Relaxed structures from a DFT study of monolayer PtSe2 on a polar monolayer of α-In2Se3-type Ga2Se3; 1×1 on 1×1 cells, the polar layer strained to fit

They can include metastable forms, forms that only their symmetry keeps from distorting, and reference structures, such as a clean host or a free molecule. Many lattices were held, and may come from another functional.

A free-standing sheet (2 Ga and 3 Se atoms), relaxed in r2SCAN+rVV10:
5
Lattice="3.1932 -1.8436 0 3.1932 1.8436 0 0 0 21" pbc="T T F"
Se 0 0 7.313
Ga 2.129 0 8.486
Se 2.129 0 10.805
Ga 4.258 0 12.422
Se 0 0 13.685

A free-standing sheet (2 Ga and 3 Se atoms), relaxed in rev-vdW-DF2:
5
Lattice="3.2153 -1.8564 0 3.2153 1.8564 0 0 0 21" pbc="T T F"
Se 0 0 7.274
Ga 2.144 0 8.471
Se 2.144 0 10.819
Ga 4.287 0 12.439
Se 0 0 13.724

A free-standing sheet (2 Ga, 1 Pt and 5 Se atoms), loosely relaxed in rev-vdW-DF2:
8
Lattice="3.2153 -1.8564 0 3.2153 1.8564 0 0 0 27" pbc="T T F"
Se 4.287 0 7.08
Ga 0 0 8.277
Se 0 0 10.626
Ga 2.144 0 12.246
Se 4.287 0 13.536
Se 4.287 0 17.253
Pt 0 0 18.584
Se 2.144 0 19.915

A free-standing sheet (2 Ga, 1 Pt and 5 Se atoms), loosely relaxed in rev-vdW-DF2:
8
Lattice="3.2153 -1.8564 0 3.2153 1.8564 0 0 0 27" pbc="T T F"
Se 4.287 0 7.413
Ga 0 0 8.609
Se 0 0 10.959
Ga 2.144 0 12.577
Se 4.287 0 13.869
Se 2.144 0 16.924
Pt 4.287 0 18.254
Se 0 0 19.586

A free-standing sheet (2 Ga, 1 Pt and 5 Se atoms), loosely relaxed in rev-vdW-DF2:
8
Lattice="3.2153 -1.8564 0 3.2153 1.8564 0 0 0 27" pbc="T T F"
Se 4.287 0 7.419
Ga 0 0 8.616
Se 0 0 10.969
Ga 2.144 0 12.585
Se 4.287 0 13.877
Se 2.144 0 16.913
Pt 0 0 18.236
Se 4.287 0 19.574

A free-standing sheet (2 Ga, 1 Pt and 5 Se atoms), loosely relaxed in rev-vdW-DF2:
8
Lattice="3.2153 -1.8564 0 3.2153 1.8564 0 0 0 27" pbc="T T F"
Se 4.287 0 7.413
Ga 0 0 8.61
Se 0 0 10.96
Ga 2.144 0 12.579
Se 4.287 0 13.868
Se 0 0 16.922
Pt 4.287 0 18.252
Se 2.144 0 19.585

A free-standing sheet (2 Ga, 1 Pt and 5 Se atoms), loosely relaxed in rev-vdW-DF2:
8
Lattice="3.2153 -1.8564 0 3.2153 1.8564 0 0 0 27" pbc="T T F"
Se 4.287 0 7.1
Ga 0 0 8.296
Se 0 0 10.646
Ga 2.144 0 12.265
Se 4.287 0 13.559
Se 4.287 0 17.219
Pt 2.144 0 18.55
Se 0 0 19.881

A free-standing sheet (2 Ga, 1 Pt and 5 Se atoms), relaxed in r2SCAN+rVV10:
8
Lattice="3.1932 -1.8436 0 3.1932 1.8436 0 0 0 27" pbc="T T F"
Se 4.258 0 7.437
Ga 0 0 8.61
Se 0 0 10.931
Ga 2.129 0 12.547
Se 4.258 0 13.813
Se 0 0 16.918
Pt 2.129 0 18.238
Se 4.258 0 19.569

A free-standing sheet (2 Ga, 1 Pt and 5 Se atoms), loosely relaxed in rev-vdW-DF2:
8
Lattice="3.2153 -1.8564 0 3.2153 1.8564 0 0 0 27" pbc="T T F"
Se 2.144 0 7.41
Ga 0 0 8.695
Se 4.287 0 10.314
Ga 4.287 0 12.663
Se 2.144 0 13.862
Se 4.287 0 16.932
Pt 0 0 18.258
Se 2.144 0 19.592

A free-standing sheet (2 Ga, 1 Pt and 5 Se atoms), loosely relaxed in rev-vdW-DF2:
8
Lattice="3.2153 -1.8564 0 3.2153 1.8564 0 0 0 27" pbc="T T F"
Se 2.144 0 7.066
Ga 0 0 8.351
Se 4.287 0 9.971
Ga 4.287 0 12.32
Se 2.144 0 13.521
Se 2.144 0 17.276
Pt 4.287 0 18.607
Se 0 0 19.938

A free-standing sheet (2 Ga, 1 Pt and 5 Se atoms), loosely relaxed in rev-vdW-DF2:
8
Lattice="3.2153 -1.8564 0 3.2153 1.8564 0 0 0 27" pbc="T T F"
Se 2.144 0 7.412
Ga 0 0 8.697
Se 4.287 0 10.317
Ga 4.287 0 12.666
Se 2.144 0 13.862
Se 0 0 16.927
Pt 2.144 0 18.257
Se 4.287 0 19.588

A free-standing sheet (2 Ga, 1 Pt and 5 Se atoms), loosely relaxed in rev-vdW-DF2:
8
Lattice="3.2153 -1.8564 0 3.2153 1.8564 0 0 0 27" pbc="T T F"
Se 2.144 0 7.067
Ga 0 0 8.352
Se 4.287 0 9.972
Ga 4.287 0 12.321
Se 2.144 0 13.521
Se 2.144 0 17.275
Pt 0 0 18.606
Se 4.287 0 19.937

A free-standing sheet (2 Ga, 1 Pt and 5 Se atoms), loosely relaxed in rev-vdW-DF2:
8
Lattice="3.2153 -1.8564 0 3.2153 1.8564 0 0 0 27" pbc="T T F"
Se 2.144 0 7.386
Ga 0 0 8.672
Se 4.287 0 10.291
Ga 4.287 0 12.641
Se 2.144 0 13.845
Se 4.287 0 16.967
Pt 2.144 0 18.296
Se 0 0 19.63

A free-standing sheet (2 Ga, 1 Pt and 5 Se atoms), relaxed in r2SCAN+rVV10:
8
Lattice="3.1932 -1.8436 0 3.1932 1.8436 0 0 0 27" pbc="T T F"
Se 2.129 0 7.411
Ga 0 0 8.674
Se 4.258 0 10.291
Ga 4.258 0 12.611
Se 2.129 0 13.783
Se 0 0 16.963
Pt 4.258 0 18.285
Se 2.129 0 19.615

A free-standing sheet (2 Ga, 1 Pt and 5 Se atoms), relaxed in rev-vdW-DF2:
8
Lattice="3.2153 -1.8564 0 3.2153 1.8564 0 0 0 27" pbc="T T F"
Se 4.287 0 7.473
Ga 0 0 8.669
Se 0 0 11.021
Ga 2.144 0 12.639
Se 4.287 0 13.931
Se 0 0 16.825
Pt 2.144 0 18.148
Se 4.287 0 19.485

A free-standing sheet (2 Ga, 1 Pt and 5 Se atoms), relaxed in rev-vdW-DF2:
8
Lattice="3.2153 -1.8564 0 3.2153 1.8564 0 0 0 27" pbc="T T F"
Se 2.144 0 7.427
Ga 0 0 8.713
Se 4.287 0 10.333
Ga 4.287 0 12.683
Se 2.144 0 13.882
Se 0 0 16.902
Pt 4.287 0 18.226
Se 2.144 0 19.562

A free-standing sheet (2 Ga and 3 Se atoms), relaxed in optB86b-vdW:
5
Lattice="3.2127 -1.8549 0 3.2127 1.8549 0 0 0 21" pbc="T T F"
Se 0 0 7.276
Ga 2.142 0 8.473
Se 2.142 0 10.819
Ga 4.284 0 12.437
Se 0 0 13.722

A free-standing sheet (2 Ga, 1 Pt and 5 Se atoms), relaxed in optB86b-vdW:
8
Lattice="3.2127 -1.8549 0 3.2127 1.8549 0 0 0 27" pbc="T T F"
Se 4.284 0 7.471
Ga 0 0 8.667
Se 0 0 11.017
Ga 2.142 0 12.632
Se 4.284 0 13.924
Se 0 0 16.828
Pt 2.142 0 18.151
Se 4.284 0 19.489

A free-standing sheet (2 Ga, 1 Pt and 5 Se atoms), relaxed in optB86b-vdW:
8
Lattice="3.2127 -1.8549 0 3.2127 1.8549 0 0 0 27" pbc="T T F"
Se 2.142 0 7.426
Ga 0 0 8.711
Se 4.284 0 10.329
Ga 4.284 0 12.677
Se 2.142 0 13.876
Se 0 0 16.902
Pt 4.284 0 18.227
Se 2.142 0 19.564
